Relaxed structures from a DFT study of interstitial B at the perfect screw dislocation in Si (Fd-3m)

They can include metastable forms and reference structures, such as a clean host or a free molecule. Learned potentials proposed many of the starting structures, and made any amorphous part.

The defect in the dipole's cell (BSi576, net moment 1 μB), relaxed in r2SCAN:
577
Lattice="20.3435 -18.8596 1.9249 19.8426 18.8596 -1.9245 0 0 15.3992" pbc="T T T"
Si 28.89 9.81 -0.963
Si 13.272 8.989 -0.711
Si 26.659 9.056 -0.749
Si 13.276 6.627 -0.637
Si 15.496 9.781 -0.559
Si 24.404 13.01 -0.579
Si 17.764 5.879 -0.463
Si 24.453 5.896 -0.546
Si 19.984 6.681 -0.454
Si 19.969 9.039 -0.495
Si 22.192 9.84 -0.539
Si 15.488 12.14 -0.529
Si 22.181 12.2 -0.485
Si 17.71 12.935 -0.447
Si 17.798 3.523 -0.322
Si 17.685 15.29 -0.316
Si 19.901 16.102 -0.291
Si 13.578 -0.452 0.048
Si 15.744 0.367 -0.029
Si 32.489 0.352 -0.002
Si 39.075 0.388 0.014
Si 19.856 18.453 -0.038
Si 26.697 -0.398 0.058
Si 5.595 0.437 0.081
Si 24.636 -3.52 0.404
Si 13.503 -2.811 0.358
Si 5.488 2.78 0.358
Si 34.542 3.492 0.398
Si 28.771 0.563 0.458
Si 32.326 2.682 0.534
Si 11.317 -3.702 0.642
Si 26.859 -2.722 0.553
Si 7.721 3.501 0.608
Si 11.303 -6.021 0.716
Si 7.712 5.874 0.704
Si 29.144 -6.689 0.844
Si 30.015 6.679 0.843
Si 30.02 9.036 0.918
Si 9.052 -6.689 1.039
Si 9.927 6.643 1.049
Si 9.925 9.005 0.97
Si 31.362 -5.917 1.174
Si 27.755 3.689 1.219
Si 27.764 6.008 1.158
Si 12.159 9.756 1.188
Si 25.543 9.85 1.22
Si 31.357 -3.552 1.253
Si 12.212 2.677 1.349
Si 14.408 5.857 1.34
Si 25.54 12.214 1.291
Si 6.756 -2.667 1.378
Si 16.633 6.65 1.438
Si 23.331 6.692 1.39
Si 16.618 9.008 1.387
Si 23.319 9.054 1.364
Si 18.841 9.806 1.431
Si 14.375 12.908 1.395
Si 4.535 -3.488 1.5
Si 33.584 -2.801 1.535
Si 25.577 2.783 1.53
Si 14.43 3.495 1.491
Si 21.108 5.898 1.476
Si 18.825 12.163 1.477
Si 21.046 12.964 1.466
Si 10.293 -0.549 1.605
Si 18.922 2.736 1.636
Si 21.136 3.541 1.608
Si 21.012 15.318 1.61
Si 33.571 -0.458 1.881
Si 23.344 -0.388 1.932
Si 2.201 0.413 1.911
Si 12.415 0.354 1.885
Si 19.001 0.385 1.903
Si 25.508 0.426 1.868
Si 35.765 0.366 1.939
Si 16.791 -0.427 1.955
Si 6.674 -0.343 2.029
Si 19.165 -16.12 2.182
Si 21.374 -15.307 2.203
Si 21.272 -3.544 2.212
Si 16.827 -2.78 2.188
Si 21.35 -12.952 2.333
Si 19.084 -6.699 2.339
Si 14.616 -3.585 2.291
Si 23.483 -2.732 2.26
Si 35.675 2.712 2.268
Si 4.363 3.568 2.285
Si 16.889 -12.211 2.375
Si 23.568 -12.153 2.408
Si 16.876 -9.855 2.424
Si 23.564 -9.796 2.441
Si 19.097 -9.055 2.382
Si 14.628 -5.94 2.42
Si 21.302 -5.897 2.35
Si 14.668 -13.009 2.467
Si 25.786 -6.638 2.515
Si 10.154 -2.773 2.51
Si 12.412 -9.083 2.622
Si 25.784 -8.993 2.578
Si 12.413 -6.736 2.63
Si 28.037 -3.506 2.582
Si 31.161 3.508 2.56
Si 28.023 -5.874 2.702
Si 8.816 2.861 2.655
Si 31.155 5.869 2.695
Si 8.711 0.556 2.932
Si 28.775 0.603 2.901
Si 28.89 9.839 2.895
Si 7.931 -5.867 3.03
Si 11.062 5.84 3.041
Si 32.507 -6.757 3.101
Si 28.907 2.913 3.079
Si 26.649 6.747 3.128
Si 26.655 9.095 3.129
Si 7.944 -3.498 3.152
Si 30.253 -2.782 3.179
Si 11.066 3.476 3.182
Si 13.283 6.637 3.231
Si 13.271 9 3.168
Si 24.44 5.931 3.322
Si 15.498 9.782 3.301
Si 22.193 9.828 3.308
Si 15.483 12.139 3.339
Si 24.403 12.995 3.259
Si 24.455 3.574 3.447
Si 17.761 5.871 3.387
Si 19.983 6.672 3.395
Si 19.969 9.03 3.353
Si 22.182 12.188 3.361
Si 17.704 12.939 3.415
Si 34.706 -3.598 3.452
Si 3.382 -2.722 3.485
Si 15.573 2.706 3.476
Si 17.792 3.513 3.528
Si 36.919 -2.788 3.558
Si 22.246 2.767 3.56
Si 17.669 15.295 3.557
Si 19.887 16.102 3.574
Si 3.237 -0.383 3.829
Si 36.906 -0.435 3.812
Si 26.756 -0.34 3.76
Si 15.625 0.363 3.836
Si 22.29 0.417 3.838
Si 13.396 -0.455 3.934
Si 20.104 -0.402 3.864
Si 5.404 0.43 3.903
Si 32.539 0.373 3.866
Si 39.102 0.382 3.851
Si 19.825 18.451 3.853
Si 22.497 -16.097 4.102
Si 18.045 -15.339 4.142
Si 17.947 -3.567 4.126
Si 20.156 -2.755 4.105
Si 30.427 -0.56 4.058
Si 24.63 -3.496 4.241
Si 13.491 -2.799 4.21
Si 5.473 2.787 4.21
Si 34.537 3.499 4.249
Si 18.014 -12.984 4.278
Si 24.688 -12.938 4.335
Si 20.232 -12.179 4.268
Si 20.22 -9.823 4.308
Si 15.752 -6.721 4.332
Si 22.433 -6.664 4.298
Si 17.969 -5.922 4.257
Si 13.544 -12.229 4.435
Si 15.758 -9.077 4.364
Si 22.442 -9.022 4.35
Si 24.655 -5.859 4.393
Si 26.848 -2.675 4.357
Si 32.318 2.698 4.379
Si 26.911 -12.16 4.506
Si 13.539 -9.878 4.5
Si 26.908 -9.806 4.518
Si 11.258 -3.52 4.458
Si 7.659 3.676 4.494
Si 11.264 -5.893 4.553
Si 7.67 5.994 4.567
Si 29.141 -6.698 4.687
Si 30.021 6.676 4.681
Si 29.137 -9.056 4.762
Si 9.927 9.008 4.814
Si 30.02 9.034 4.761
Si 9.048 -6.66 4.899
Si 9.924 6.654 4.891
Si 31.39 -6.023 5.004
Si 27.787 5.955 5.007
Si 31.399 -3.703 5.061
Si 27.779 3.608 5.062
Si 12.146 9.787 5.067
Si 25.527 9.879 5.082
Si 6.768 -2.699 5.198
Si 12.221 2.648 5.229
Si 14.41 5.838 5.196
Si 16.623 9.002 5.24
Si 23.313 9.062 5.224
Si 25.526 12.23 5.152
Si 4.544 -3.507 5.337
Si 14.44 3.474 5.349
Si 21.103 5.903 5.334
Si 16.634 6.642 5.291
Si 23.322 6.702 5.258
Si 18.847 9.803 5.281
Si 18.835 12.161 5.325
Si 14.356 12.92 5.259
Si 21.058 12.965 5.313
Si 33.582 -2.814 5.377
Si 25.582 2.794 5.375
Si 8.693 0.528 5.454
Si 18.921 2.737 5.491
Si 21.134 3.547 5.471
Si 21.03 15.323 5.455
Si 33.672 -0.456 5.709
Si 6.573 -0.376 5.735
Si 25.663 0.444 5.681
Si 16.801 -0.427 5.77
Si 23.451 -0.374 5.773
Si 2.191 0.407 5.817
Si 19 0.387 5.752
Si 35.835 0.36 5.782
Si 12.311 0.325 5.879
Si 19.172 -16.127 6.029
Si 21.381 -15.318 6.05
Si 16.828 -2.779 6.03
Si 14.617 -3.587 6.136
Si 21.279 -3.534 6.061
Si 23.491 -2.721 6.107
Si 35.681 2.702 6.106
Si 4.357 3.563 6.141
Si 21.354 -12.963 6.181
Si 16.889 -12.207 6.225
Si 19.098 -9.05 6.232
Si 19.087 -6.694 6.191
Si 21.305 -5.891 6.199
Si 14.668 -13.004 6.322
Si 23.572 -12.163 6.258
Si 16.878 -9.85 6.275
Si 23.561 -9.808 6.288
Si 14.632 -5.941 6.26
Si 12.409 -9.076 6.442
Si 25.787 -9.03 6.419
Si 12.408 -6.721 6.43
Si 25.776 -6.669 6.353
Si 27.985 -3.522 6.386
Si 8.825 2.75 6.362
Si 31.148 3.514 6.406
Si 27.999 -5.888 6.538
Si 10.162 -2.88 6.505
Si 30.409 -0.598 6.51
Si 31.147 5.877 6.542
Si 28.89 9.825 6.742
Si 10.274 -0.576 6.782
Si 7.914 -5.859 6.892
Si 30.222 -2.885 6.883
Si 11.044 5.843 6.885
Si 32.473 -6.712 7.007
Si 7.913 -3.495 7.033
Si 28.908 2.872 6.951
Si 11.034 3.476 7.005
Si 26.65 6.748 6.953
Si 13.272 8.981 7.011
Si 26.653 9.091 6.965
Si 13.276 6.621 7.075
Si 15.496 9.779 7.148
Si 24.408 13.008 7.126
Si 17.767 5.877 7.241
Si 24.448 5.92 7.174
Si 19.972 9.037 7.208
Si 22.195 9.84 7.166
Si 15.486 12.139 7.183
Si 22.185 12.199 7.217
Si 34.657 -3.584 7.327
Si 3.407 -2.725 7.326
Si 15.589 2.709 7.337
Si 24.479 3.56 7.314
Si 19.987 6.681 7.252
Si 17.709 12.935 7.258
Si 36.878 -2.784 7.43
Si 22.264 2.761 7.414
Si 17.801 3.523 7.385
Si 17.68 15.291 7.393
Si 19.897 16.101 7.413
Si 32.38 0.316 7.563
Si 28.797 0.622 7.6
Si 3.371 -0.382 7.686
Si 20.128 -0.399 7.715
Si 26.689 -0.389 7.698
Si 36.832 -0.435 7.718
Si 15.746 0.368 7.679
Si 22.352 0.411 7.688
Si 39.034 0.377 7.729
Si 19.841 18.453 7.665
Si 13.579 -0.449 7.752
Si 5.596 0.436 7.784
Si 22.487 -16.1 7.965
Si 18.046 -15.34 7.986
Si 17.946 -3.559 7.975
Si 20.16 -2.752 7.956
Si 18.013 -12.986 8.123
Si 20.23 -12.184 8.113
Si 22.425 -6.674 8.145
Si 17.966 -5.916 8.106
Si 24.619 -3.519 8.082
Si 13.506 -2.807 8.06
Si 5.487 2.78 8.059
Si 34.527 3.474 8.081
Si 24.686 -12.943 8.194
Si 20.217 -9.829 8.155
Si 15.755 -9.073 8.214
Si 22.437 -9.031 8.197
Si 15.747 -6.717 8.183
Si 24.645 -5.882 8.234
Si 26.838 -2.735 8.22
Si 32.309 2.649 8.185
Si 13.535 -12.212 8.283
Si 13.527 -9.851 8.346
Si 11.319 -3.697 8.343
Si 7.72 3.503 8.308
Si 26.902 -12.145 8.402
Si 26.899 -9.798 8.394
Si 11.306 -6.015 8.417
Si 7.711 5.877 8.403
Si 29.125 -6.708 8.524
Si 30.027 6.684 8.537
Si 29.138 -9.063 8.606
Si 30.026 9.04 8.616
Si 9.053 -6.678 8.742
Si 9.925 6.649 8.748
Si 9.92 9.012 8.667
Si 31.313 -5.87 8.877
Si 27.783 3.702 8.901
Si 27.776 6.019 8.851
Si 12.144 9.789 8.888
Si 25.545 9.853 8.94
Si 31.23 -3.481 8.971
Si 14.409 5.851 9.044
Si 25.542 12.216 9.002
Si 6.76 -2.666 9.079
Si 12.21 2.678 9.05
Si 16.633 6.649 9.139
Si 23.331 6.7 9.108
Si 16.62 9.007 9.088
Si 23.32 9.06 9.074
Si 18.843 9.806 9.131
Si 14.355 12.929 9.091
Si 4.54 -3.489 9.201
Si 25.622 2.772 9.241
Si 14.43 3.492 9.193
Si 21.111 5.899 9.184
Si 18.83 12.162 9.175
Si 21.05 12.965 9.165
Si 33.49 -2.799 9.251
Si 10.291 -0.548 9.304
Si 18.93 2.735 9.343
Si 21.145 3.542 9.322
Si 21.02 15.319 9.306
Si 33.373 -0.459 9.569
Si 2.191 0.411 9.611
Si 12.411 0.356 9.585
Si 19.009 0.386 9.618
Si 25.701 0.408 9.639
Si 35.628 0.356 9.647
Si 16.797 -0.428 9.661
Si 23.473 -0.38 9.669
Si 6.678 -0.342 9.729
Si 19.149 -16.131 9.886
Si 21.361 -15.32 9.904
Si 21.282 -3.54 9.911
Si 16.834 -2.781 9.888
Si 29.047 0.648 9.936
Si 21.336 -12.968 10.033
Si 19.086 -6.7 10.038
Si 21.306 -5.898 10.049
Si 14.621 -3.584 9.99
Si 23.499 -2.737 9.963
Si 35.638 2.706 9.97
Si 4.361 3.567 9.985
Si 16.882 -12.219 10.071
Si 23.553 -12.175 10.107
Si 16.873 -9.86 10.122
Si 23.541 -9.825 10.139
Si 19.095 -9.058 10.08
Si 14.632 -5.938 10.119
Si 14.658 -13.021 10.158
Si 25.733 -6.696 10.208
Si 27.905 -3.664 10.244
Si 10.154 -2.771 10.211
Si 31.192 3.481 10.235
Si 12.417 -9.08 10.32
Si 25.755 -9.035 10.274
Si 12.417 -6.734 10.329
Si 27.963 -5.986 10.387
Si 8.816 2.865 10.355
Si 31.16 5.848 10.384
Si 8.713 0.559 10.632
Si 28.895 9.828 10.598
Si 7.932 -5.866 10.736
Si 28.944 2.828 10.721
Si 11.06 5.848 10.741
Si 32.474 -6.709 10.798
Si 29.958 -2.66 10.807
Si 26.673 6.705 10.845
Si 26.666 9.067 10.839
Si 7.945 -3.497 10.854
Si 11.065 3.482 10.882
Si 13.28 6.645 10.925
Si 13.268 9.01 10.855
Si 24.453 5.914 11.025
Si 15.495 9.79 10.994
Si 22.191 9.834 11.012
Si 15.482 12.148 11.024
Si 24.403 12.998 10.964
Si 34.671 -3.573 11.15
Si 17.759 5.871 11.086
Si 19.98 6.675 11.096
Si 19.968 9.032 11.054
Si 22.182 12.192 11.063
Si 17.704 12.944 11.105
Si 3.388 -2.721 11.183
B 29.102 -0.818 11.175
Si 15.571 2.702 11.175
Si 17.789 3.514 11.227
Si 24.487 3.555 11.154
Si 17.677 15.3 11.238
Si 36.894 -2.781 11.254
Si 22.271 2.756 11.265
Si 19.893 16.106 11.263
Si 27.007 -0.551 11.516
Si 3.241 -0.381 11.522
Si 36.848 -0.427 11.499
Si 15.616 0.359 11.533
Si 22.346 0.405 11.545
Si 39.064 0.383 11.54
Si 19.829 18.457 11.529
Si 13.389 -0.457 11.632
Si 20.14 -0.405 11.563
Si 5.408 0.433 11.6
Si 32.446 0.409 11.664
Si 22.493 -16.099 11.802
Si 18.019 -15.353 11.84
Si 17.954 -3.567 11.827
Si 20.167 -2.757 11.808
Si 13.491 -2.802 11.908
Si 5.475 2.79 11.91
Si 17.998 -12.996 11.977
Si 24.686 -12.94 12.035
Si 20.218 -12.194 11.967
Si 20.206 -9.839 12.009
Si 15.754 -6.724 12.031
Si 22.41 -6.694 12.002
Si 17.973 -5.923 11.957
Si 24.571 -3.567 11.957
Si 34.537 3.528 11.956
Si 13.546 -12.237 12.132
Si 15.758 -9.08 12.063
Si 22.425 -9.047 12.051
Si 24.628 -5.914 12.1
Si 26.79 -2.848 12.081
Si 32.324 2.731 12.105
Si 26.91 -12.158 12.207
Si 13.539 -9.884 12.197
Si 26.906 -9.804 12.219
Si 11.257 -3.523 12.158
Si 7.661 3.681 12.195
Si 11.264 -5.898 12.254
Si 7.672 6 12.269
Si 29.131 -6.691 12.385
Si 30.027 6.635 12.383
Si 29.138 -9.048 12.464
Si 30.304 0.045 12.469
Si 9.927 9.024 12.517
Si 30.019 9.004 12.459
Si 9.049 -6.668 12.601
Si 9.925 6.666 12.593
Si 31.35 -5.892 12.668
Si 31.303 -3.525 12.685
Si 27.818 5.836 12.705
Si 12.144 9.817 12.739
Si 27.84 3.44 12.804
Si 25.531 9.868 12.78
Si 6.769 -2.698 12.898
Si 12.219 2.649 12.926
Si 14.408 5.839 12.888
Si 16.62 9.005 12.933
Si 23.314 9.058 12.921
Si 25.527 12.223 12.851
Si 14.363 12.933 12.941
Si 4.545 -3.504 13.038
Si 14.437 3.475 13.044
Si 21.104 5.901 13.029
Si 16.631 6.645 12.986
Si 23.324 6.698 12.951
Si 18.844 9.806 12.977
Si 18.833 12.164 13.018
Si 21.055 12.969 13.011
Si 33.541 -2.767 13.064
Si 25.615 2.713 13.063
Si 21.03 15.326 13.15
Si 8.694 0.529 13.153
Si 18.92 2.735 13.184
Si 21.134 3.544 13.161
Si 6.573 -0.374 13.433
Si 33.658 -0.421 13.449
Si 18.992 0.383 13.431
Si 25.795 0.356 13.366
Si 16.795 -0.432 13.458
Si 23.527 -0.399 13.466
Si 2.194 0.412 13.504
Si 35.828 0.377 13.492
Si 12.307 0.324 13.577
Si 19.159 -16.127 13.726
Si 21.373 -15.32 13.748
Si 16.825 -2.783 13.727
Si 14.614 -3.594 13.834
Si 21.276 -3.539 13.772
Si 23.49 -2.74 13.827
Si 35.68 2.719 13.811
Si 4.358 3.567 13.84
Si 21.35 -12.965 13.88
Si 16.891 -12.198 13.927
Si 19.098 -9.049 13.935
Si 19.087 -6.695 13.894
Si 21.305 -5.896 13.905
Si 14.673 -12.986 14.028
Si 23.57 -12.166 13.958
Si 16.879 -9.846 13.977
Si 23.558 -9.812 13.99
Si 14.629 -5.948 13.959
Si 12.405 -9.091 14.142
Si 25.787 -9.035 14.125
Si 12.405 -6.733 14.13
Si 25.776 -6.677 14.065
Si 27.99 -3.545 14.124
Si 8.826 2.751 14.061
Si 31.135 3.482 14.142
Si 10.161 -2.882 14.204
Si 28.006 -5.901 14.255
Si 31.141 5.851 14.261
Si 10.272 -0.577 14.482
Si 7.914 -5.863 14.592
Si 30.231 -2.87 14.636
Si 11.045 5.845 14.582
Si 26.664 6.7 14.631
Si 32.473 -6.674 14.652
Si 7.912 -3.498 14.732
Si 30.433 -0.549 14.73
Si 11.035 3.477 14.704
Si 28.935 2.725 14.773
Si 34.678 -3.571 14.983
Si 3.406 -2.721 15.023
Si 15.586 2.71 15.031
Si 24.476 3.533 14.979
Si 36.9 -2.777 15.106
Si 22.255 2.751 15.098
Si 22.322 0.397 15.332
Si 3.369 -0.378 15.379
Si 20.104 -0.407 15.385
Si 36.891 -0.428 15.39
Si 22.489 -16.095 15.661
Si 18.047 -15.333 15.688
Si 17.936 -3.564 15.676
Si 20.146 -2.757 15.656
Si 18.017 -12.98 15.825
Si 20.234 -12.18 15.814
Si 17.96 -5.92 15.808
Si 24.69 -12.938 15.895
Si 20.221 -9.825 15.857
Si 15.75 -9.078 15.916
Si 22.441 -9.027 15.899
Si 15.742 -6.722 15.884
Si 22.431 -6.672 15.851
Si 24.653 -5.877 15.945
Si 13.528 -12.221 15.992
Si 13.522 -9.859 16.05
Si 26.905 -12.14 16.105
Si 26.907 -9.791 16.099
Si 29.143 -9.049 16.319
